Relaxed structures from a DFT study of these cases:
- the reaction Al* + F* + Hacac(g) → Al(acac)* + HF(g) at a top Al atom (originally bonded to 3 F and 3 O) on fluorinated α-Al2O3(0001), with 10.2 F per nm²
- the reaction Al(acac)* + 2 F* → Al vacancy + AlF2(acac)(g) at a top Al atom (originally bonded to 3 F and 3 O) on fluorinated α-Al2O3(0001), with 10.2 F per nm²
- the reaction Al* + 3 F* → Al vacancy + AlF3(g) at a top Al atom (originally bonded to 3 F and 3 O) on fluorinated α-Al2O3(0001), with 10.2 F per nm²
- the reaction Al* + 3 F* + Hacac(g) → Al vacancy + AlF2(acac)(g) + HF(g) at a top Al atom (originally bonded to 3 F and 3 O) on fluorinated α-Al2O3(0001), with 10.2 F per nm²
- the reaction Al* + F* + Sn(acac)2(g) → Al(acac)* + SnF(acac)(g) at a top Al atom (originally bonded to 3 F and 3 O) on fluorinated α-Al2O3(0001), with 10.2 F per nm²
- the reaction Al* + 3 F* + Sn(acac)2(g) → Al vacancy + AlF2(acac)(g) + SnF(acac)(g) at a top Al atom (originally bonded to 3 F and 3 O) on fluorinated α-Al2O3(0001), with 10.2 F per nm²
- a top Al atom (originally bonded to 3 F and 3 O) carrying 1 acac (the surface has 1 F fewer) on fluorinated α-Al2O3(0001), with 10.2 F per nm²

They can include metastable forms and reference structures, such as a clean host or a free molecule. Learned potentials proposed many of the starting structures, and made any amorphous part.

A slab (Al56C5F27H7O72), relaxed in r2SCAN+rVV10 with the first 42 atoms held:
167
Lattice="12.5758 0 0 -6.2879 10.891 0 0 0 30" pbc="T T F"
F 8.126 1.446 6.001
F 3.639 3.002 6.001
F -0.848 4.56 6
F 7.23 6.113 6.001
F 2.74 7.672 6
F -1.755 9.225 6
F 6.331 10.783 6
Al 0.031 0.167 7.603
Al 8.114 1.724 7.604
Al 3.624 3.28 7.603
Al -0.867 4.836 7.604
Al 7.217 6.391 7.604
Al 2.726 7.947 7.604
Al -1.766 9.503 7.603
F 8.436 0.029 8.319
F 3.944 1.584 8.319
F -0.547 3.14 8.318
F 7.538 4.697 8.318
F 3.046 6.253 8.318
F -1.445 7.808 8.318
F 6.639 9.364 8.318
O 11.106 0.622 8.385
O 1.325 1.072 8.357
O 6.614 2.178 8.385
O 9.409 2.628 8.357
O 2.123 3.734 8.385
O 4.918 4.184 8.357
O -2.368 5.29 8.385
O 0.427 5.74 8.357
O 5.716 6.846 8.385
O -4.065 7.295 8.357
O 1.225 8.402 8.385
O 4.02 8.852 8.357
O -3.267 9.957 8.384
O -0.472 10.407 8.357
Al 5.508 1.033 9.221
Al 1.017 2.589 9.221
Al 9.102 4.145 9.221
Al 4.61 5.701 9.221
Al 0.118 7.257 9.221
Al -4.372 8.813 9.221
Al 3.712 10.369 9.221
Al 2.671 0.477 9.541
Al 10.75 2.032 9.537
Al 6.248 3.581 9.547
Al -2.725 6.693 9.537
Al 5.358 8.246 9.537
Al 0.868 9.807 9.539
Al 1.763 5.132 9.554
O 4.301 0.106 10.471
O 6.818 0.519 10.489
O 9.614 0.904 10.469
O -0.206 1.672 10.465
O 2.324 2.083 10.491
O 5.122 2.451 10.479
O 7.878 3.228 10.455
O 10.413 3.644 10.487
O 0.622 4.011 10.487
O 3.382 4.779 10.468
O 5.913 5.196 10.471
O 8.716 5.571 10.47
O -1.106 6.338 10.469
O 1.421 6.753 10.49
O 4.219 7.125 10.467
O 6.988 7.89 10.457
O -3.061 8.305 10.482
O -0.264 8.685 10.475
O 2.497 9.44 10.467
O 5.019 9.862 10.483
O -4.75 10.239 10.462
Al 0.03 0.016 11.272
Al 8.085 1.576 11.285
Al 3.605 3.123 11.336
Al -0.892 4.689 11.32
Al 7.186 6.228 11.287
Al 2.713 7.775 11.299
Al -1.778 9.347 11.284
Al 0.896 2.605 11.842
Al 8.947 4.18 11.812
Al 4.461 5.687 11.826
Al -0.001 7.242 11.82
Al -4.482 8.798 11.805
Al 3.591 10.353 11.791
Al 5.379 1.046 11.851
O 8.39 0.143 12.644
O 11.187 0.497 12.611
O 1.08 0.951 12.647
O 9.182 2.532 12.602
O 4.694 4.056 12.625
O 7.433 4.803 12.639
O 0.199 5.602 12.64
O 5.766 6.737 12.607
O 8.308 7.15 12.625
O 1.285 8.3 12.635
O 3.802 8.707 12.646
O 6.581 9.467 12.611
O -3.189 9.846 12.611
O 3.865 1.669 12.661
O 6.696 2.044 12.653
O -0.638 3.215 12.705
O 2.186 3.605 12.661
O -2.302 5.139 12.669
O 2.957 6.359 12.671
O -1.505 7.914 12.655
O -0.67 10.282 12.704
Al 10.735 2.076 13.429
Al 5.455 8.326 13.534
Al 0.967 9.898 13.528
Al 2.69 0.546 13.554
Al 6.269 3.661 13.638
Al -2.655 6.78 13.594
Al 1.802 5.197 13.663
Al 8.053 1.622 13.897
Al 7.1 6.235 13.866
Al 2.602 7.778 13.897
Al -1.875 9.319 13.871
Al 6.229 10.843 13.868
Al 3.514 3.095 13.964
Al -0.956 4.651 13.953
F 7.015 0.402 14.71
O 9.655 1.158 14.737
F 5.089 2.738 14.726
O 6.004 5.143 14.748
F 8.715 5.663 14.674
O 6.796 7.767 14.712
O -3.004 8.228 14.725
O 5.086 9.708 14.68
F -2.24 10.798 14.723
O 2.459 1.924 14.774
O 7.675 3.116 14.767
F 0.58 4.278 14.761
O 3.19 4.653 14.786
O -1.322 6.196 14.784
O 1.484 6.695 14.761
F 4.154 7.241 14.829
F -0.326 8.836 14.823
O 2.293 9.327 14.785
O 10.497 3.497 14.926
O -4.826 10.501 14.867
O -0.396 1.406 14.982
Al 3.607 10.347 15.278
Al -4.53 8.778 15.44
Al 4.49 5.547 15.497
Al -0.028 7.115 15.509
Al 8.859 4.023 15.654
Al 1.251 1.253 15.802
Al 10.814 1.981 16.115
F 10.393 0.188 16.8
O 8.274 5.14 16.938
O 9.307 2.74 17.008
F 4.529 5.787 17.128
F -0.058 7.373 17.129
F -4.543 8.747 17.093
F -0.685 2.527 17.279
F 1.512 1.012 17.397
C 8.002 4.984 18.177
C 9.019 2.758 18.305
H 6.299 6.158 18.442
H 7.798 7.049 18.561
H 9.018 0.685 18.756
C 7.319 6.109 18.844
C 8.337 3.807 18.87
H 10.555 1.494 19.026
C 9.472 1.608 19.12
H 8.103 3.748 19.922
H 7.277 5.987 19.922
H 9.209 1.754 20.164

A slab (Al56C5F27H7O72), relaxed in r2SCAN+rVV10 with the first 42 atoms held:
167
Lattice="12.5758 0 0 -6.2879 10.891 0 0 0 30" pbc="T T F"
F 8.126 1.446 6.001
F 3.639 3.002 6.001
F -0.848 4.56 6
F 7.23 6.113 6.001
F 2.74 7.672 6
F -1.755 9.225 6
F 6.331 10.783 6
Al 0.031 0.167 7.603
Al 8.114 1.724 7.604
Al 3.624 3.28 7.603
Al -0.867 4.836 7.604
Al 7.217 6.391 7.604
Al 2.726 7.947 7.604
Al -1.766 9.503 7.603
F 8.436 0.029 8.319
F 3.944 1.584 8.319
F -0.547 3.14 8.318
F 7.538 4.697 8.318
F 3.046 6.253 8.318
F -1.445 7.808 8.318
F 6.639 9.364 8.318
O 11.106 0.622 8.385
O 1.325 1.072 8.357
O 6.614 2.178 8.385
O 9.409 2.628 8.357
O 2.123 3.734 8.385
O 4.918 4.184 8.357
O -2.368 5.29 8.385
O 0.427 5.74 8.357
O 5.716 6.846 8.385
O -4.065 7.295 8.357
O 1.225 8.402 8.385
O 4.02 8.852 8.357
O -3.267 9.957 8.384
O -0.472 10.407 8.357
Al 5.508 1.033 9.221
Al 1.017 2.589 9.221
Al 9.102 4.145 9.221
Al 4.61 5.701 9.221
Al 0.118 7.257 9.221
Al -4.372 8.813 9.221
Al 3.712 10.369 9.221
Al 2.671 0.476 9.542
Al 10.751 2.032 9.535
Al 6.248 3.582 9.546
Al -2.726 6.693 9.538
Al 5.358 8.246 9.539
Al 0.868 9.807 9.539
Al 1.765 5.133 9.551
O 4.3 0.105 10.472
O 6.815 0.519 10.488
O 9.615 0.903 10.468
O -0.202 1.67 10.463
O 2.325 2.083 10.493
O 5.122 2.452 10.478
O 7.874 3.231 10.451
O 10.413 3.645 10.483
O 0.626 4.011 10.482
O 3.383 4.779 10.468
O 5.912 5.198 10.473
O 8.713 5.573 10.471
O -1.106 6.337 10.469
O 1.42 6.753 10.491
O 4.219 7.125 10.468
O 6.988 7.89 10.461
O -3.062 8.304 10.483
O -0.264 8.684 10.476
O 2.497 9.439 10.466
O 5.02 9.862 10.485
O -4.75 10.239 10.466
Al 0.029 0.016 11.278
Al 8.084 1.577 11.283
Al 3.608 3.124 11.335
Al -0.89 4.686 11.31
Al 7.182 6.23 11.295
Al 2.713 7.776 11.301
Al -1.778 9.345 11.284
Al 0.902 2.603 11.837
Al 8.939 4.185 11.809
Al 4.462 5.689 11.827
Al -0.002 7.241 11.82
Al -4.484 8.796 11.809
Al 3.591 10.354 11.793
Al 5.383 1.045 11.85
O 8.383 0.141 12.632
O 11.196 0.503 12.609
O 9.169 2.533 12.581
O 4.694 4.058 12.628
O 7.429 4.809 12.641
O 0.2 5.599 12.637
O 5.766 6.739 12.614
O 8.308 7.149 12.636
O 1.285 8.299 12.638
O 3.802 8.709 12.649
O 6.581 9.47 12.621
O -3.188 9.843 12.613
O 1.082 0.955 12.659
O 3.867 1.668 12.659
O 6.693 2.045 12.656
O -0.631 3.214 12.682
O 2.189 3.602 12.662
O -2.31 5.141 12.67
O 2.957 6.359 12.672
O -1.506 7.908 12.659
O -0.671 10.279 12.704
Al 10.718 2.092 13.399
Al 2.699 0.544 13.546
Al 5.453 8.327 13.542
Al 0.972 9.901 13.526
Al 6.272 3.666 13.645
Al -2.66 6.771 13.603
Al 1.808 5.195 13.658
Al 8.05 1.625 13.898
Al -0.948 4.648 13.932
Al 7.097 6.23 13.88
Al 2.603 7.779 13.9
Al -1.872 9.313 13.87
Al 6.221 10.849 13.88
Al 3.522 3.095 13.961
F 7.016 0.402 14.707
O 9.669 1.127 14.684
F 5.094 2.736 14.726
F 8.67 5.659 14.733
O 6.796 7.768 14.721
O -2.999 8.221 14.732
O 5.085 9.708 14.691
F -2.236 10.792 14.722
O 2.478 1.917 14.781
O 7.687 3.14 14.754
O 10.517 3.458 14.834
F 0.581 4.273 14.76
O 3.185 4.647 14.788
O 5.993 5.146 14.762
O -1.322 6.183 14.785
O 1.484 6.69 14.761
F 4.153 7.241 14.828
F -0.327 8.831 14.826
O 2.295 9.327 14.79
O -4.817 10.497 14.869
O -0.383 1.395 15.05
Al 3.607 10.348 15.296
Al -4.527 8.774 15.436
Al 4.478 5.546 15.513
Al -0.031 7.114 15.5
Al 8.94 3.959 15.649
Al 1.274 1.225 15.789
Al 10.764 1.975 16.095
F 10.418 0.24 16.805
F 9.201 2.524 16.773
O 9.163 4.984 17.056
F 4.439 5.78 17.139
F -0.045 7.369 17.124
F -4.51 8.798 17.089
O -0.828 2.901 17.232
F 1.396 1.116 17.418
H 1.493 4.139 17.449
C -0.544 3.932 17.947
C -2.715 5.343 18.07
H -3.474 7.301 18.345
C 0.89 4.018 18.357
C -1.412 4.934 18.389
H 1.206 3.077 18.809
C -3.365 6.376 18.921
H 1.091 4.858 19.015
H -0.955 5.581 19.125
H 8.195 6.051 19.156
H -2.813 6.576 19.834

A slab (Al56C5F27H7O72), relaxed in r2SCAN+rVV10 with the first 42 atoms held:
167
Lattice="12.5758 0 0 -6.2879 10.891 0 0 0 30" pbc="T T F"
F 8.126 1.446 6.001
F 3.639 3.002 6.001
F -0.848 4.56 6
F 7.23 6.113 6.001
F 2.74 7.672 6
F -1.755 9.225 6
F 6.331 10.783 6
Al 0.031 0.167 7.603
Al 8.114 1.724 7.604
Al 3.624 3.28 7.603
Al -0.867 4.836 7.604
Al 7.217 6.391 7.604
Al 2.726 7.947 7.604
Al -1.766 9.503 7.603
F 8.436 0.029 8.319
F 3.944 1.584 8.319
F -0.547 3.14 8.318
F 7.538 4.697 8.318
F 3.046 6.253 8.318
F -1.445 7.808 8.318
F 6.639 9.364 8.318
O 11.106 0.622 8.385
O 1.325 1.072 8.357
O 6.614 2.178 8.385
O 9.409 2.628 8.357
O 2.123 3.734 8.385
O 4.918 4.184 8.357
O -2.368 5.29 8.385
O 0.427 5.74 8.357
O 5.716 6.846 8.385
O -4.065 7.295 8.357
O 1.225 8.402 8.385
O 4.02 8.852 8.357
O -3.267 9.957 8.384
O -0.472 10.407 8.357
Al 5.508 1.033 9.221
Al 1.017 2.589 9.221
Al 9.102 4.145 9.221
Al 4.61 5.701 9.221
Al 0.118 7.257 9.221
Al -4.372 8.813 9.221
Al 3.712 10.369 9.221
Al 2.672 0.477 9.54
Al 10.751 2.033 9.537
Al 6.25 3.583 9.545
Al -2.726 6.693 9.54
Al 5.359 8.246 9.538
Al 0.867 9.806 9.539
Al 1.763 5.132 9.553
O 4.302 0.104 10.469
O 6.818 0.518 10.489
O 9.616 0.904 10.473
O -0.205 1.671 10.467
O 2.324 2.083 10.49
O 5.126 2.452 10.474
O 7.878 3.229 10.455
O 10.413 3.643 10.489
O 0.621 4.01 10.487
O 3.384 4.779 10.465
O 5.913 5.198 10.47
O 8.715 5.572 10.472
O -1.108 6.336 10.472
O 1.419 6.75 10.487
O 4.219 7.126 10.466
O 6.987 7.893 10.458
O -3.061 8.305 10.481
O -0.266 8.682 10.475
O 2.497 9.441 10.464
O 5.019 9.865 10.487
O -4.749 10.241 10.465
Al 0.032 0.017 11.278
Al 8.084 1.577 11.287
Al 3.61 3.123 11.327
Al -0.894 4.688 11.324
Al 7.185 6.231 11.295
Al 2.71 7.775 11.292
Al -1.779 9.344 11.285
Al 5.388 1.044 11.844
Al 0.899 2.608 11.84
Al 8.942 4.185 11.816
Al 4.464 5.688 11.824
Al -0.01 7.236 11.823
Al -4.484 8.797 11.806
Al 3.592 10.355 11.791
O 8.389 0.139 12.642
O 11.193 0.506 12.625
O 3.875 1.671 12.643
O 9.176 2.532 12.599
O 4.698 4.057 12.623
O 7.428 4.808 12.635
O 0.198 5.596 12.64
O 5.767 6.738 12.608
O 8.306 7.156 12.628
O 1.281 8.295 12.626
O 3.801 8.711 12.645
O 6.582 9.475 12.618
O -3.188 9.844 12.61
O 1.08 0.957 12.657
O 6.699 2.041 12.651
O -0.633 3.211 12.707
O 2.192 3.605 12.656
O -2.305 5.132 12.68
O 2.956 6.356 12.663
O -1.514 7.907 12.665
O -0.672 10.277 12.7
Al 10.719 2.092 13.416
Al 2.71 0.549 13.526
Al 5.454 8.324 13.532
Al 0.962 9.893 13.518
Al 6.281 3.668 13.645
Al -2.669 6.769 13.622
Al 1.804 5.19 13.659
Al 8.048 1.624 13.903
Al 3.538 3.106 13.946
Al 7.105 6.233 13.88
Al 2.596 7.765 13.882
Al -1.878 9.311 13.876
Al 6.227 10.853 13.882
Al -0.957 4.647 13.963
F 7.019 0.395 14.708
O 9.671 1.118 14.717
O 2.495 1.924 14.748
F 5.1 2.733 14.718
F 8.691 5.69 14.681
O 6.791 7.771 14.716
O -3.009 8.235 14.748
O 5.09 9.706 14.687
F -2.231 10.8 14.713
O 7.688 3.132 14.752
F 0.586 4.269 14.765
O 3.196 4.652 14.782
O 5.996 5.148 14.757
O -1.317 6.194 14.79
O 1.484 6.685 14.753
F 4.155 7.251 14.806
F -0.33 8.83 14.826
O 2.273 9.303 14.775
O 10.525 3.471 14.931
O -4.811 10.507 14.863
O -0.373 1.403 15.082
Al 3.586 10.311 15.256
Al -4.541 8.777 15.45
Al 4.484 5.557 15.505
Al -0.022 7.111 15.511
Al 8.863 3.987 15.729
Al 1.31 1.235 15.762
Al 10.729 1.953 16.103
F 9.217 2.567 16.823
O 10.368 0.156 16.858
F 8.688 5.013 17.016
F 4.435 5.9 17.115
F 0.013 7.372 17.131
F -4.689 8.912 17.092
F 1.526 1.253 17.391
H 5.064 8.559 17.401
O -0.929 2.442 17.575
H 3.397 8.78 17.953
C 4.611 10.533 17.971
C 4.434 9.075 18.137
C -0.663 1.803 18.642
C 11.577 0.44 18.851
H 4.74 8.732 19.121
H 0.916 3.047 19.257
C 0.043 2.567 19.699
H 5.663 10.863 19.749
H -0.621 3.365 20.044
H 0.339 1.945 20.538

A slab (Al56C5F27H7O72), relaxed in r2SCAN+rVV10 with the first 42 atoms held:
167
Lattice="12.5758 0 0 -6.2879 10.891 0 0 0 30" pbc="T T F"
F 8.126 1.446 6.001
F 3.639 3.002 6.001
F -0.848 4.56 6
F 7.23 6.113 6.001
F 2.74 7.672 6
F -1.755 9.225 6
F 6.331 10.783 6
Al 0.031 0.167 7.603
Al 8.114 1.724 7.604
Al 3.624 3.28 7.603
Al -0.867 4.836 7.604
Al 7.217 6.391 7.604
Al 2.726 7.947 7.604
Al -1.766 9.503 7.603
F 8.436 0.029 8.319
F 3.944 1.584 8.319
F -0.547 3.14 8.318
F 7.538 4.697 8.318
F 3.046 6.253 8.318
F -1.445 7.808 8.318
F 6.639 9.364 8.318
O 11.106 0.622 8.385
O 1.325 1.072 8.357
O 6.614 2.178 8.385
O 9.409 2.628 8.357
O 2.123 3.734 8.385
O 4.918 4.184 8.357
O -2.368 5.29 8.385
O 0.427 5.74 8.357
O 5.716 6.846 8.385
O -4.065 7.295 8.357
O 1.225 8.402 8.385
O 4.02 8.852 8.357
O -3.267 9.957 8.384
O -0.472 10.407 8.357
Al 5.508 1.033 9.221
Al 1.017 2.589 9.221
Al 9.102 4.145 9.221
Al 4.61 5.701 9.221
Al 0.118 7.257 9.221
Al -4.372 8.813 9.221
Al 3.712 10.369 9.221
Al 2.671 0.477 9.541
Al 10.751 2.032 9.537
Al 6.248 3.581 9.547
Al -2.725 6.693 9.537
Al 5.358 8.246 9.536
Al 0.868 9.807 9.539
Al 1.764 5.132 9.553
O 4.3 0.106 10.471
O 6.817 0.519 10.489
O 9.614 0.904 10.469
O -0.206 1.672 10.464
O 2.324 2.084 10.491
O 5.122 2.451 10.479
O 7.878 3.228 10.455
O 10.413 3.644 10.487
O 0.621 4.011 10.487
O 3.382 4.779 10.468
O 5.914 5.196 10.471
O 8.716 5.571 10.469
O -1.106 6.338 10.469
O 1.42 6.753 10.49
O 4.219 7.125 10.467
O 6.988 7.89 10.456
O -3.061 8.306 10.481
O -0.264 8.685 10.475
O 2.497 9.44 10.467
O 5.019 9.862 10.483
O -4.75 10.239 10.462
Al 0.03 0.016 11.272
Al 8.085 1.576 11.285
Al 3.605 3.123 11.336
Al -0.892 4.689 11.319
Al 7.186 6.229 11.287
Al 2.713 7.775 11.299
Al -1.778 9.346 11.284
Al 0.897 2.605 11.842
Al 8.947 4.179 11.811
Al 4.461 5.688 11.826
Al -0.001 7.241 11.82
Al -4.482 8.799 11.805
Al 3.591 10.352 11.791
Al 5.379 1.046 11.85
O 8.39 0.143 12.644
O 11.187 0.498 12.611
O 1.08 0.951 12.647
O 9.181 2.532 12.601
O 4.694 4.056 12.625
O 7.432 4.803 12.638
O 0.199 5.602 12.64
O 5.766 6.737 12.607
O 8.308 7.15 12.624
O 1.285 8.301 12.635
O 3.802 8.707 12.646
O 6.581 9.468 12.611
O -3.189 9.846 12.611
O 3.864 1.669 12.661
O 6.696 2.044 12.654
O -0.638 3.215 12.705
O 2.186 3.606 12.662
O -2.302 5.139 12.668
O 2.956 6.359 12.672
O -1.505 7.914 12.655
O -0.671 10.282 12.703
Al 10.734 2.077 13.428
Al 5.455 8.326 13.534
Al 0.967 9.898 13.528
Al 2.69 0.546 13.554
Al 6.268 3.662 13.637
Al -2.655 6.779 13.594
Al 1.803 5.197 13.663
Al 8.052 1.622 13.897
Al 7.1 6.235 13.866
Al 2.603 7.778 13.897
Al -1.875 9.319 13.871
Al 6.228 10.843 13.868
Al 3.514 3.095 13.964
Al -0.956 4.651 13.953
F 7.015 0.401 14.71
O 9.655 1.158 14.737
F 5.089 2.738 14.726
O 6.003 5.144 14.747
F 8.715 5.662 14.673
O 6.797 7.767 14.712
O -3.004 8.228 14.725
O 5.085 9.708 14.68
F -2.239 10.798 14.723
O 2.459 1.924 14.774
O 7.675 3.116 14.767
F 0.58 4.277 14.761
O 3.19 4.653 14.786
O -1.321 6.196 14.784
O 1.484 6.695 14.762
F 4.153 7.24 14.83
F -0.326 8.836 14.822
O 2.293 9.327 14.785
O 10.496 3.498 14.925
O -4.826 10.501 14.867
O -0.396 1.406 14.985
Al 3.607 10.347 15.278
Al -4.53 8.777 15.44
Al 4.49 5.547 15.497
Al -0.028 7.116 15.508
Al 8.859 4.023 15.652
Al 1.252 1.251 15.801
Al 10.812 1.981 16.115
F 10.392 0.187 16.801
O 8.275 5.142 16.936
O 9.302 2.739 17.006
F 4.53 5.787 17.128
F -0.059 7.375 17.128
F -4.543 8.749 17.093
F -0.692 2.53 17.283
F 1.509 1.014 17.398
C 8.001 4.986 18.175
C 9.015 2.758 18.303
H 6.306 6.173 18.437
H 7.811 7.052 18.566
H 9.011 0.684 18.755
C 7.324 6.114 18.843
C 8.335 3.808 18.868
H 10.55 1.492 19.02
C 9.467 1.607 19.117
H 8.102 3.75 19.92
H 7.276 5.99 19.921
H 9.208 1.754 20.162
